Relaxed structures from a DFT study of Sn on Si's site at the 90° Shockley partial in Si (Fd-3m)

They can include metastable forms and reference structures, such as a clean host or a free molecule. Learned potentials proposed many of the starting structures, and made any amorphous part.

The defect in the dipole's cell (Si575Sn), relaxed in r2SCAN:
576
Lattice="18.8433 -18.9121 -0.0004 21.0148 18.9121 -0.0003 0 0 15.3992" pbc="T T T"
Si 23.083 -12.991 0.045
Si 18.671 -12.2 0.041
Si 25.256 -12.159 0.036
Si 11.93 -9.845 0.035
Si 14.169 -9.045 0.001
Si 9.705 -5.782 0.048
Si 30.719 5.801 0.048
Si 28.494 9.867 0.033
Si 15.173 12.162 0.033
Si 21.753 12.214 0.041
Si 17.344 13.001 0.044
Si 21.006 -16.149 0.106
Si 16.555 -15.347 0.096
Si 16.456 -12.987 0.051
Si 7.474 -6.648 0.053
Si 9.694 -3.367 0.069
Si 31.801 -2.917 0.114
Si 5.065 -2.744 0.112
Si 35.359 2.759 0.11
Si 8.647 2.898 0.129
Si 30.73 3.383 0.067
Si 4.339 3.57 0.104
Si 32.95 6.668 0.053
Si 23.967 13.004 0.05
Si 17.244 15.354 0.101
Si 23.869 15.363 0.096
Si 19.419 16.164 0.105
Si 37.943 -0.391 0.198
Si 2.48 0.406 0.198
Si 4.737 -0.389 0.264
Si 35.683 0.402 0.263
Si 31.398 -0.633 0.488
Si 9.089 0.62 0.534
Si 29.144 -0.684 1.273
Si 11.358 0.628 1.423
Si 15.741 -0.396 1.688
Si 22.383 -0.382 1.735
Si 18.002 0.395 1.749
Si 24.635 0.409 1.675
Si 26.374 -5.923 1.838
Si 26.435 -3.583 1.795
Si 13.147 -3.47 1.823
Si 19.895 -3.542 1.821
Si 28.663 -2.927 1.756
Si 15.448 -2.74 1.816
Si 22.129 -2.736 1.809
Si 18.286 2.744 1.812
Si 24.978 2.755 1.824
Si 11.776 2.909 1.782
Si 27.276 3.525 1.816
Si 13.991 3.594 1.8
Si 20.522 3.551 1.823
Si 14.055 5.931 1.84
Si 15.294 -9.835 1.93
Si 21.947 -9.843 1.916
Si 28.522 -9.799 1.862
Si 17.526 -9.054 1.917
Si 24.144 -9.037 1.904
Si 30.742 -6.794 1.857
Si 17.558 -6.691 1.873
Si 24.166 -6.694 1.862
Si 19.79 -5.901 1.863
Si 13.085 -5.85 1.879
Si 20.632 5.911 1.864
Si 27.332 5.897 1.865
Si 16.261 6.701 1.863
Si 22.864 6.705 1.874
Si 9.687 6.797 1.858
Si 16.284 9.044 1.905
Si 22.898 9.068 1.917
Si 11.907 9.803 1.863
Si 18.479 9.854 1.916
Si 25.129 9.856 1.93
Si 17.694 -16.14 2.028
Si 19.891 -15.347 2.022
Si 13.092 -13.012 1.984
Si 19.786 -12.992 1.973
Si 15.319 -12.207 1.969
Si 21.984 -12.197 1.963
Si 10.816 -9.016 1.96
Si 10.828 -6.613 1.961
Si 32.922 -5.992 1.966
Si 6.317 -5.881 1.984
Si 32.868 -3.663 2.038
Si 6.244 -3.509 2.023
Si 34.99 -2.757 2.037
Si 8.464 -2.645 2.031
Si 31.956 2.66 2.029
Si 5.437 2.77 2.039
Si 34.179 3.525 2.021
Si 7.566 3.661 2.041
Si 7.508 5.993 1.967
Si 29.599 6.643 1.958
Si 29.611 9.045 1.959
Si 18.442 12.209 1.963
Si 25.105 12.225 1.969
Si 20.639 13.005 1.972
Si 20.533 15.361 2.022
Si 22.73 16.156 2.029
Si 1.409 -0.397 2.116
Si 39.016 0.412 2.114
Si 34.613 -0.41 2.214
Si 5.804 0.424 2.213
Si 8.084 -0.309 2.393
Si 32.325 0.316 2.388
Si 12.372 -0.303 3.417
Sn 28.042 0.333 3.387
Si 25.587 -0.45 3.602
Si 14.666 0.405 3.588
Si 29.654 -3.746 3.728
Si 23.177 -3.555 3.74
Si 16.552 -3.536 3.747
Si 25.393 -2.783 3.718
Si 18.813 -2.75 3.744
Si 12.024 -2.644 3.74
Si 19.077 -0.398 3.681
Si 21.331 0.41 3.682
Si 14.998 2.748 3.716
Si 21.608 2.761 3.745
Si 17.221 3.538 3.74
Si 23.869 3.554 3.749
Si 10.773 3.757 3.733
Si 18.635 -9.844 3.847
Si 25.227 -9.824 3.835
Si 20.849 -9.055 3.836
Si 27.424 -9.049 3.789
Si 14.201 -6.658 3.809
Si 20.875 -6.7 3.794
Si 27.428 -6.729 3.769
Si 29.648 -6.053 3.769
Si 16.455 -5.898 3.794
Si 23.087 -5.904 3.783
Si 28.434 2.841 3.761
Si 17.326 5.894 3.783
Si 23.972 5.917 3.795
Si 10.78 6.062 3.771
Si 13 6.736 3.769
Si 19.54 6.7 3.794
Si 26.225 6.688 3.809
Si 13.004 9.055 3.789
Si 19.572 9.059 3.836
Si 15.201 9.83 3.835
Si 21.786 9.854 3.847
Si 16.554 -15.347 3.945
Si 16.455 -12.987 3.901
Si 23.083 -12.99 3.895
Si 18.67 -12.203 3.891
Si 25.256 -12.157 3.885
Si 11.938 -9.829 3.885
Si 14.176 -9.036 3.851
Si 7.474 -6.649 3.904
Si 9.705 -5.782 3.899
Si 9.694 -3.367 3.919
Si 30.766 3.441 3.923
Si 30.739 5.84 3.899
Si 32.965 6.691 3.904
Si 26.254 9.067 3.851
Si 28.495 9.865 3.885
Si 15.172 12.163 3.886
Si 21.754 12.214 3.891
Si 17.343 13.002 3.894
Si 23.968 13.004 3.9
Si 23.869 15.363 3.946
Si 21.006 -16.149 3.955
Si 31.785 -2.898 3.975
Si 5.066 -2.744 3.961
Si 37.946 -0.391 4.045
Si 2.48 0.406 4.047
Si 35.358 2.761 3.96
Si 8.647 2.898 3.978
Si 4.339 3.57 3.953
Si 17.243 15.355 3.953
Si 19.418 16.164 3.955
Si 4.737 -0.389 4.114
Si 35.69 0.405 4.109
Si 31.359 -0.625 4.401
Si 9.089 0.62 4.384
Si 11.358 0.629 5.272
Si 29.142 -0.684 5.403
Si 15.74 -0.396 5.537
Si 22.385 -0.385 5.615
Si 18.002 0.395 5.6
Si 24.635 0.41 5.565
Si 11.776 2.91 5.632
Si 13.991 3.594 5.649
Si 28.521 -9.799 5.712
Si 30.74 -6.791 5.707
Si 17.558 -6.69 5.725
Si 24.163 -6.697 5.713
Si 19.791 -5.901 5.715
Si 26.369 -5.929 5.691
Si 13.086 -5.849 5.729
Si 26.429 -3.592 5.654
Si 13.148 -3.47 5.673
Si 19.896 -3.542 5.675
Si 28.655 -2.942 5.652
Si 15.448 -2.74 5.666
Si 22.131 -2.738 5.665
Si 18.286 2.744 5.662
Si 24.974 2.757 5.665
Si 27.269 3.529 5.698
Si 20.522 3.551 5.674
Si 14.055 5.931 5.689
Si 20.632 5.911 5.714
Si 27.332 5.899 5.746
Si 16.261 6.701 5.712
Si 22.864 6.705 5.725
Si 9.687 6.797 5.707
Si 11.906 9.805 5.711
Si 13.095 -13.008 5.835
Si 19.786 -12.992 5.823
Si 15.321 -12.204 5.821
Si 21.983 -12.198 5.814
Si 15.296 -9.833 5.781
Si 21.946 -9.845 5.767
Si 17.527 -9.053 5.768
Si 10.816 -9.016 5.812
Si 24.142 -9.04 5.756
Si 10.828 -6.613 5.812
Si 32.919 -5.987 5.816
Si 6.318 -5.881 5.834
Si 7.508 5.993 5.816
Si 29.599 6.645 5.815
Si 16.284 9.044 5.755
Si 29.611 9.047 5.813
Si 22.899 9.068 5.768
Si 18.479 9.854 5.766
Si 25.129 9.856 5.781
Si 18.442 12.209 5.812
Si 25.105 12.225 5.82
Si 20.639 13.006 5.822
Si 17.694 -16.14 5.878
Si 19.891 -15.347 5.872
Si 32.86 -3.655 5.891
Si 6.244 -3.509 5.873
Si 34.987 -2.755 5.887
Si 8.465 -2.645 5.881
Si 31.967 2.671 5.883
Si 5.437 2.77 5.889
Si 34.187 3.531 5.874
Si 7.566 3.662 5.89
Si 20.534 15.361 5.871
Si 22.73 16.156 5.878
Si 1.41 -0.397 5.966
Si 39.016 0.412 5.965
Si 34.636 -0.405 6.064
Si 5.804 0.424 6.062
Si 8.084 -0.309 6.243
Si 32.362 0.331 6.242
Si 12.371 -0.303 7.267
Si 28.053 0.313 7.294
Si 25.753 -0.397 7.44
Si 14.665 0.405 7.438
Si 19.068 -0.399 7.536
Si 21.317 0.411 7.542
Si 27.422 -9.054 7.64
Si 20.884 -6.69 7.644
Si 27.425 -6.736 7.621
Si 29.649 -6.078 7.631
Si 16.452 -5.901 7.645
Si 23.099 -5.887 7.634
Si 29.655 -3.78 7.598
Si 16.549 -3.539 7.598
Si 23.201 -3.53 7.592
Si 18.809 -2.751 7.596
Si 25.424 -2.741 7.569
Si 12.023 -2.644 7.59
Si 14.998 2.747 7.565
Si 28.403 2.661 7.592
Si 21.607 2.762 7.596
Si 17.22 3.538 7.59
Si 23.871 3.552 7.599
Si 10.773 3.757 7.583
Si 17.326 5.894 7.632
Si 23.971 5.917 7.646
Si 10.78 6.061 7.62
Si 13 6.736 7.618
Si 19.54 6.7 7.643
Si 13.004 9.056 7.638
Si 23.082 -12.991 7.745
Si 18.673 -12.199 7.742
Si 25.255 -12.16 7.736
Si 11.93 -9.843 7.735
Si 18.639 -9.84 7.698
Si 25.225 -9.827 7.685
Si 14.17 -9.045 7.701
Si 20.854 -9.048 7.687
Si 14.197 -6.664 7.659
Si 9.705 -5.782 7.749
Si 30.72 5.804 7.749
Si 26.22 6.7 7.67
Si 19.573 9.058 7.685
Si 26.252 9.075 7.707
Si 15.201 9.831 7.684
Si 21.786 9.854 7.697
Si 28.494 9.867 7.737
Si 15.172 12.164 7.734
Si 21.754 12.214 7.74
Si 17.343 13.002 7.743
Si 21.007 -16.149 7.805
Si 16.558 -15.345 7.797
Si 16.458 -12.985 7.751
Si 7.474 -6.647 7.755
Si 9.694 -3.367 7.769
Si 31.773 -2.891 7.823
Si 5.066 -2.744 7.811
Si 35.363 2.762 7.812
Si 8.646 2.898 7.828
Si 30.732 3.387 7.77
Si 4.339 3.569 7.803
Si 32.951 6.67 7.754
Si 23.968 13.004 7.75
Si 17.244 15.355 7.8
Si 23.87 15.363 7.795
Si 19.42 16.164 7.804
Si 37.952 -0.391 7.899
Si 2.482 0.406 7.897
Si 4.738 -0.389 7.963
Si 35.698 0.406 7.966
Si 31.336 -0.608 8.221
Si 9.088 0.62 8.233
Si 29.068 -0.618 9.137
Si 11.357 0.628 9.121
Si 15.737 -0.396 9.389
Si 22.411 -0.385 9.45
Si 24.675 0.406 9.389
Si 26.372 -5.925 9.541
Si 26.435 -3.586 9.502
Si 13.146 -3.472 9.523
Si 19.899 -3.54 9.524
Si 28.652 -2.905 9.484
Si 15.446 -2.741 9.517
Si 22.136 -2.734 9.513
Si 17.997 0.396 9.453
Si 18.285 2.744 9.512
Si 24.974 2.752 9.517
Si 11.775 2.909 9.482
Si 27.275 3.486 9.524
Si 13.991 3.592 9.498
Si 20.521 3.552 9.524
Si 14.055 5.929 9.537
Si 15.295 -9.836 9.631
Si 21.948 -9.843 9.617
Si 28.522 -9.801 9.562
Si 17.526 -9.053 9.618
Si 24.144 -9.037 9.605
Si 30.745 -6.804 9.564
Si 17.559 -6.69 9.574
Si 24.166 -6.693 9.563
Si 13.084 -5.852 9.579
Si 19.792 -5.899 9.565
Si 20.631 5.911 9.565
Si 27.338 5.869 9.58
Si 16.261 6.699 9.561
Si 22.863 6.704 9.576
Si 9.687 6.795 9.558
Si 16.285 9.042 9.602
Si 22.898 9.068 9.618
Si 11.909 9.795 9.565
Si 18.479 9.854 9.614
Si 25.126 9.86 9.635
Si 17.697 -16.139 9.729
Si 19.893 -15.346 9.722
Si 13.092 -13.014 9.684
Si 19.787 -12.991 9.673
Si 15.319 -12.207 9.67
Si 21.985 -12.197 9.663
Si 10.814 -9.021 9.661
Si 10.826 -6.617 9.662
Si 32.92 -5.986 9.663
Si 6.317 -5.88 9.685
Si 32.86 -3.653 9.734
Si 6.243 -3.509 9.723
Si 34.989 -2.759 9.735
Si 8.464 -2.645 9.731
Si 31.961 2.658 9.73
Si 5.437 2.77 9.739
Si 34.182 3.525 9.722
Si 7.566 3.661 9.74
Si 7.508 5.991 9.667
Si 29.597 6.634 9.662
Si 29.609 9.039 9.661
Si 18.444 12.208 9.66
Si 25.104 12.228 9.672
Si 20.64 13.005 9.671
Si 20.536 15.361 9.72
Si 22.732 16.157 9.727
Si 1.414 -0.396 9.816
Si 39.024 0.414 9.815
Si 34.624 -0.412 9.908
Si 5.804 0.424 9.913
Si 8.084 -0.309 10.093
Si 32.342 0.318 10.082
Si 12.368 -0.304 11.117
Si 28.044 0.314 11.11
Si 25.75 -0.395 11.29
Si 14.66 0.405 11.287
Si 29.654 -3.754 11.433
Si 16.55 -3.538 11.447
Si 23.204 -3.528 11.441
Si 18.811 -2.75 11.444
Si 25.427 -2.739 11.418
Si 12.022 -2.645 11.44
Si 19.079 -0.399 11.38
Si 21.336 0.41 11.381
Si 14.997 2.747 11.416
Si 28.398 2.657 11.442
Si 21.609 2.761 11.444
Si 17.219 3.539 11.44
Si 23.871 3.55 11.449
Si 10.773 3.755 11.433
Si 18.639 -9.84 11.547
Si 25.227 -9.825 11.535
Si 27.424 -9.052 11.489
Si 20.854 -9.047 11.536
Si 14.197 -6.665 11.508
Si 20.886 -6.689 11.494
Si 27.428 -6.732 11.469
Si 29.648 -6.059 11.47
Si 16.452 -5.901 11.494
Si 23.1 -5.885 11.483
Si 17.325 5.895 11.482
Si 23.971 5.914 11.494
Si 10.78 6.06 11.47
Si 13.002 6.729 11.468
Si 19.538 6.701 11.493
Si 26.225 6.682 11.509
Si 13.008 9.046 11.488
Si 19.571 9.059 11.535
Si 15.203 9.827 11.531
Si 21.785 9.854 11.547
Si 16.557 -15.346 11.645
Si 16.457 -12.986 11.601
Si 23.083 -12.99 11.595
Si 18.672 -12.199 11.591
Si 25.256 -12.158 11.585
Si 11.93 -9.846 11.585
Si 14.169 -9.046 11.551
Si 7.473 -6.651 11.604
Si 9.704 -5.784 11.599
Si 9.693 -3.369 11.619
Si 30.73 3.381 11.618
Si 30.718 5.799 11.598
Si 32.949 6.667 11.603
Si 26.254 9.064 11.551
Si 28.493 9.863 11.585
Si 15.176 12.16 11.578
Si 21.753 12.215 11.591
Si 17.346 13 11.591
Si 23.966 13.008 11.6
Si 17.248 15.352 11.647
Si 23.869 15.366 11.646
Si 21.007 -16.149 11.656
Si 31.781 -2.893 11.673
Si 5.066 -2.743 11.661
Si 37.952 -0.391 11.743
Si 2.481 0.406 11.749
Si 35.361 2.76 11.659
Si 8.646 2.897 11.678
Si 4.34 3.57 11.653
Si 19.422 16.163 11.652
Si 4.738 -0.389 11.815
Si 35.697 0.404 11.805
Si 31.338 -0.612 12.069
Si 9.088 0.62 12.084
Si 29.064 -0.618 12.95
Si 11.357 0.628 12.973
Si 15.736 -0.396 13.234
Si 24.676 0.407 13.242
Si 26.438 -3.585 13.35
Si 28.655 -2.902 13.332
Si 22.411 -0.384 13.3
Si 17.995 0.396 13.294
Si 11.775 2.909 13.332
Si 13.991 3.592 13.35
Si 28.523 -9.801 13.411
Si 30.747 -6.805 13.399
Si 17.559 -6.69 13.424
Si 24.167 -6.692 13.413
Si 13.084 -5.852 13.428
Si 19.792 -5.899 13.414
Si 26.374 -5.924 13.389
Si 13.146 -3.472 13.372
Si 19.899 -3.54 13.373
Si 15.446 -2.741 13.365
Si 22.135 -2.734 13.361
Si 18.285 2.744 13.361
Si 24.975 2.753 13.368
Si 27.275 3.487 13.376
Si 20.522 3.552 13.373
Si 14.055 5.929 13.39
Si 20.631 5.912 13.413
Si 27.338 5.87 13.429
Si 16.26 6.7 13.412
Si 22.863 6.704 13.424
Si 9.687 6.795 13.407
Si 11.91 9.794 13.408
Si 13.092 -13.014 13.534
Si 19.787 -12.991 13.522
Si 15.319 -12.206 13.519
Si 21.984 -12.197 13.513
Si 15.295 -9.836 13.48
Si 21.948 -9.842 13.466
Si 17.526 -9.053 13.467
Si 10.814 -9.022 13.51
Si 24.144 -9.036 13.455
Si 10.826 -6.617 13.511
Si 32.925 -5.996 13.508
Si 6.317 -5.88 13.533
Si 7.508 5.992 13.516
Si 29.596 6.633 13.51
Si 16.284 9.044 13.454
Si 29.609 9.039 13.51
Si 22.898 9.067 13.467
Si 18.479 9.854 13.466
Si 25.126 9.86 13.476
Si 18.442 12.208 13.512
Si 25.104 12.228 13.517
Si 20.639 13.006 13.522
Si 17.695 -16.14 13.578
Si 19.892 -15.347 13.572
Si 32.873 -3.667 13.575
Si 6.243 -3.509 13.573
Si 34.995 -2.762 13.581
Si 8.464 -2.646 13.58
Si 31.962 2.66 13.578
Si 5.438 2.77 13.589
Si 34.182 3.526 13.571
Si 7.567 3.661 13.59
Si 20.534 15.361 13.571
Si 22.73 16.157 13.579
Si 1.409 -0.396 13.667
Si 34.635 -0.413 13.749
Si 39.015 0.412 13.666
Si 5.805 0.424 13.763
Si 8.084 -0.309 13.944
Si 32.363 0.321 13.912
Si 28.047 0.318 14.926
Si 12.371 -0.304 14.967
Si 25.751 -0.397 15.144
Si 14.665 0.405 15.137
Si 19.067 -0.399 15.224
Si 21.315 0.412 15.219
Si 27.424 -9.052 15.338
Si 20.885 -6.689 15.343
Si 27.429 -6.733 15.317
Si 29.655 -6.076 15.31
Si 16.451 -5.901 15.343
Si 23.1 -5.886 15.332
Si 29.671 -3.776 15.266
Si 16.548 -3.539 15.296
Si 23.201 -3.53 15.29
Si 18.808 -2.751 15.292
Si 25.424 -2.74 15.264
Si 12.023 -2.644 15.289
Si 14.998 2.747 15.266
Si 28.401 2.658 15.293
Si 21.608 2.762 15.294
Si 17.22 3.538 15.29
Si 23.874 3.55 15.301
Si 10.773 3.757 15.283
Si 17.326 5.895 15.332
Si 23.971 5.916 15.344
Si 10.78 6.061 15.321
Si 13 6.735 15.319
Si 19.54 6.7 15.343
Si 26.22 6.699 15.348
Si 13.005 9.054 15.339
Si 18.639 -9.84 15.397
Si 25.227 -9.825 15.384
Si 20.854 -9.048 15.386
Si 14.197 -6.665 15.358
Si 19.572 9.059 15.386
Si 26.251 9.075 15.395
Si 15.201 9.829 15.384
Si 21.786 9.854 15.397
